Relaxed structures: F-43m SiGe(110) on F-43m ScNiBi(110)

4 cells of SiGe(110) on 3 of ScNiBi(110), with [1-10] along [1-1-2]; the film is strained by −3.0% and −3.0% in the plane and +2.1% along its normal. The learned potential PET-MAD placed the film on the substrate, for up to three pairs of terminations. DFT then relaxed up to 6 Å on each side of the interface, with the rest of the substrate held and the rest of the film rigid, and the same atoms of each slab alone.

The interface (Bi33Ge48H8Ni33Sc33Si48), relaxed in r2SCAN+rVV10:
203
Lattice="4.3807 6.1952 0 -8.7614 6.1952 0 0 0 61.44" pbc="T T F"
Bi -4.38 3.163 6.976
Bi 0.001 3.163 6.976
Bi -4.38 9.358 6.976
Sc -0.003 0.108 7.283
Sc -4.384 6.303 7.283
Sc -0.003 6.303 7.283
Ni -2.189 1.647 7.354
Ni -6.57 7.842 7.354
Ni -2.19 7.842 7.354
Sc -2.188 3.093 9.3
Ni -4.38 4.637 9.344
Ni 0 4.637 9.344
Sc -6.569 9.289 9.3
Sc -2.188 9.289 9.3
Ni -4.38 10.832 9.344
Bi -6.574 6.178 9.381
Bi -2.193 6.178 9.381
Bi 2.188 6.178 9.381
Sc 0 0.001 11.546
Bi -4.381 3.099 11.533
Bi 0 3.099 11.533
Sc -4.381 6.196 11.546
Sc 0 6.196 11.546
Bi -4.381 9.294 11.533
Ni -2.189 1.552 11.552
Ni -6.57 7.748 11.552
Ni -2.189 7.748 11.552
Sc -2.19 3.098 13.717
Sc 2.19 3.098 13.717
Ni -4.381 4.646 13.717
Ni 0 4.646 13.717
Bi -6.571 6.195 13.717
Bi -2.19 6.195 13.717
Bi 2.19 6.195 13.717
Sc -2.19 9.293 13.717
Ni -4.381 10.842 13.717
Sc 0 0 15.908
Ni -2.19 1.549 15.908
Bi -4.381 3.098 15.908
Bi 0 3.098 15.908
Sc -4.381 6.195 15.908
Sc 0 6.195 15.908
Ni -6.571 7.744 15.908
Ni -2.19 7.744 15.908
Bi -4.381 9.293 15.908
Sc -2.19 3.098 18.098
Sc 2.19 3.098 18.098
Ni -4.381 4.646 18.098
Ni 0 4.646 18.098
Bi -6.571 6.195 18.098
Bi -2.19 6.195 18.098
Bi 2.19 6.195 18.098
Sc -2.19 9.293 18.098
Ni -4.381 10.842 18.098
Sc 0 0 20.288
Ni -2.19 1.549 20.288
Bi -4.381 3.098 20.288
Bi 0 3.098 20.288
Sc -4.381 6.195 20.288
Sc 0 6.195 20.288
Ni -6.571 7.744 20.288
Ni -2.19 7.744 20.288
Bi -4.381 9.293 20.288
Sc -2.19 3.098 22.479
Sc 2.19 3.098 22.479
Ni -4.381 4.646 22.479
Ni 0 4.646 22.479
Bi -6.571 6.195 22.479
Bi -2.19 6.195 22.479
Bi 2.19 6.195 22.479
Sc -2.19 9.293 22.479
Ni -4.381 10.842 22.479
Sc -4.37 6.18 24.634
Ni -6.577 7.742 24.637
Ni -2.188 7.732 24.64
Bi -4.392 9.286 24.627
Bi -0.003 3.092 24.675
Sc 0.021 6.182 24.7
Sc 4.359 6.193 24.692
Ni 2.191 7.726 24.709
Bi 0.016 9.274 24.651
Sc -2.248 9.297 26.745
Ni -4.351 4.611 26.818
Bi -6.494 6.161 26.793
Bi -2.223 6.174 26.836
Sc -6.54 9.288 26.8
Ni -4.378 10.847 26.821
Sc -2.164 3.092 26.889
Ni -0.02 4.618 26.897
Bi 2.156 6.204 27.03
Bi -0.122 9.133 28.793
Ni -6.421 7.609 28.916
Bi -4.355 9.217 28.946
Bi 0.103 2.997 29.007
Sc -8.577 6.139 29.001
Ni -2.303 7.663 28.976
Sc -4.317 6.087 29.244
Sc -0.311 5.986 29.287
Ni 2.179 7.628 29.607
Si -2.076 7.082 31.14
Ge -2.035 4.67 31.213
Ge -6.964 7.361 31.179
Si -0.74 0.741 31.314
Ge -4.924 10.705 31.317
Si 1.662 3.55 31.37
Si -4.257 3.807 31.366
Ge 0.403 7.626 31.44
Ge -3.391 7.638 33.125
Ge -5.665 4.498 33.207
Si -5.67 6.837 33.157
Si -3.556 9.991 33.197
Si -1.357 3.842 33.359
Ge 0.888 4.469 33.422
Ge -1.253 1.477 33.498
Si 0.973 6.803 33.545
Si -2.467 6.887 35.246
Si 2.037 3.724 35.339
Si -4.645 3.766 35.272
Ge -2.429 4.538 35.334
Ge -6.622 7.582 35.251
Ge -4.514 10.71 35.278
Si -0.086 0.665 35.358
Ge -0.245 7.621 35.365
Ge -1.26 1.416 37.296
Si -1.295 3.765 37.296
Ge -5.641 4.514 37.296
Ge 0.93 4.514 37.296
Si -5.675 6.863 37.296
Si 0.896 6.863 37.296
Ge -3.451 7.611 37.296
Si -3.485 9.96 37.296
Si -0.199 0.667 39.293
Si -4.58 3.765 39.293
Si 1.991 3.765 39.293
Ge -2.356 4.514 39.292
Si -2.39 6.863 39.293
Ge -6.736 7.611 39.292
Ge -0.165 7.611 39.292
Ge -4.546 10.709 39.292
Ge -1.26 1.416 41.289
Si -1.295 3.765 41.29
Ge -5.641 4.514 41.289
Ge 0.93 4.514 41.289
Si -5.675 6.863 41.29
Si 0.896 6.863 41.29
Ge -3.451 7.611 41.289
Si -3.485 9.96 41.29
Si -0.199 0.667 43.286
Si -4.58 3.765 43.286
Si 1.991 3.765 43.286
Ge -2.356 4.514 43.286
Si -2.39 6.863 43.286
Ge -6.736 7.611 43.286
Ge -0.165 7.611 43.286
Ge -4.546 10.709 43.286
Ge -1.26 1.416 45.283
Si -1.295 3.765 45.283
Ge -5.641 4.514 45.283
Ge 0.93 4.514 45.283
Si -5.675 6.863 45.283
Si 0.896 6.863 45.283
Ge -3.451 7.611 45.283
Si -3.485 9.96 45.283
Si -0.199 0.667 47.28
Si -4.58 3.765 47.28
Si 1.991 3.765 47.28
Ge -2.356 4.514 47.279
Si -2.39 6.863 47.28
Ge -6.736 7.611 47.279
Ge -0.165 7.611 47.279
Ge -4.546 10.709 47.279
Ge -1.259 1.417 49.271
Si -1.294 3.765 49.272
Ge -5.64 4.514 49.271
Ge 0.931 4.514 49.271
Si -5.675 6.862 49.272
Si 0.896 6.862 49.272
Ge -3.45 7.612 49.271
Si -3.484 9.96 49.272
Si -0.203 0.671 51.269
Si -4.584 3.769 51.269
Si 1.987 3.769 51.269
Ge -2.352 4.513 51.265
Si -2.393 6.866 51.269
Ge -6.733 7.611 51.265
Ge -0.162 7.611 51.265
Ge -4.543 10.709 51.265
Ge -1.273 1.425 53.246
Ge -5.654 4.523 53.246
Ge 0.917 4.523 53.246
Ge -3.463 7.62 53.246
Si -1.298 3.767 53.258
Si -5.678 6.864 53.258
Si 0.893 6.864 53.258
Si -3.488 9.962 53.258
H -2.059 4.308 54.421
H -6.44 7.405 54.421
H 0.131 7.405 54.421
H -4.25 10.503 54.421
H -0.502 0.881 54.458
H -4.883 3.978 54.458
H 1.688 3.979 54.458
H -2.692 7.076 54.458

The strained slab of F-43m SiGe(110) alone (Ge48H8Si48), relaxed in r2SCAN+rVV10:
104
Lattice="4.3807 6.1952 0 -8.7614 6.1952 0 0 0 38.4" pbc="T T F"
Ge -2.106 4.31 7.445
Ge -6.512 7.372 7.443
Ge 0.084 7.408 7.445
Ge -4.321 10.47 7.443
Si 0.176 0.316 8.254
Si 2.366 3.414 8.254
Si -4.177 3.455 8.255
Si -1.986 6.553 8.255
Si -1.328 3.721 9.718
Si -5.695 6.839 9.717
Si 0.862 6.819 9.718
Si -3.505 9.937 9.717
Ge -1.264 1.352 9.815
Ge -5.632 4.47 9.815
Ge 0.927 4.45 9.815
Ge -3.442 7.568 9.815
Si -0.193 0.61 11.824
Si -4.575 3.708 11.824
Si 1.997 3.708 11.824
Ge -2.342 4.452 11.773
Si -2.385 6.806 11.824
Ge -0.152 7.549 11.773
Ge -6.72 7.55 11.772
Ge -4.53 10.648 11.772
Ge -1.265 1.368 13.799
Si -1.3 3.717 13.799
Ge -5.646 4.466 13.799
Ge 0.925 4.466 13.799
Si -5.68 6.814 13.799
Si 0.891 6.815 13.799
Ge -3.456 7.563 13.799
Si -3.49 9.912 13.799
Si -0.204 0.619 15.796
Si -4.585 3.717 15.796
Si 1.986 3.717 15.796
Ge -2.361 4.466 15.795
Si -2.395 6.814 15.796
Ge -6.741 7.563 15.795
Ge -0.17 7.563 15.795
Ge -4.551 10.661 15.795
Ge -1.265 1.368 17.792
Si -1.3 3.717 17.793
Ge -5.646 4.466 17.792
Ge 0.925 4.466 17.792
Si -5.68 6.814 17.793
Si 0.891 6.815 17.793
Ge -3.456 7.563 17.792
Si -3.49 9.912 17.793
Si -0.204 0.619 19.79
Si -4.585 3.717 19.79
Si 1.986 3.717 19.79
Ge -2.361 4.466 19.789
Si -2.395 6.814 19.79
Ge -6.741 7.563 19.789
Ge -0.17 7.563 19.789
Ge -4.551 10.661 19.789
Ge -1.265 1.368 21.786
Si -1.3 3.717 21.786
Ge -5.646 4.466 21.786
Ge 0.925 4.466 21.786
Si -5.68 6.814 21.786
Si 0.891 6.815 21.786
Ge -3.456 7.563 21.786
Si -3.49 9.912 21.786
Si -0.204 0.619 23.783
Si -4.585 3.717 23.783
Si 1.986 3.717 23.783
Ge -2.361 4.466 23.783
Si -2.395 6.814 23.783
Ge -6.741 7.563 23.783
Ge -0.17 7.563 23.783
Ge -4.551 10.661 23.783
Ge -1.264 1.368 25.774
Si -1.299 3.717 25.776
Ge -5.645 4.466 25.774
Ge 0.926 4.466 25.774
Si -5.68 6.814 25.776
Si 0.891 6.814 25.776
Ge -3.455 7.564 25.774
Si -3.489 9.912 25.776
Si -0.208 0.623 27.772
Si -4.589 3.72 27.772
Si 1.982 3.72 27.772
Ge -2.357 4.465 27.768
Si -2.399 6.818 27.772
Ge -6.738 7.563 27.768
Ge -0.167 7.563 27.768
Ge -4.548 10.66 27.768
Ge -1.278 1.377 29.749
Ge -5.659 4.474 29.749
Ge 0.912 4.474 29.749
Ge -3.468 7.572 29.749
Si -1.302 3.718 29.761
Si -5.683 6.816 29.761
Si 0.888 6.816 29.761
Si -3.493 9.914 29.761
H -2.064 4.259 30.924
H -6.445 7.357 30.924
H 0.126 7.357 30.924
H -4.255 10.455 30.924
H -0.507 0.833 30.961
H -4.888 3.93 30.961
H 1.683 3.93 30.961
H -2.697 7.028 30.961
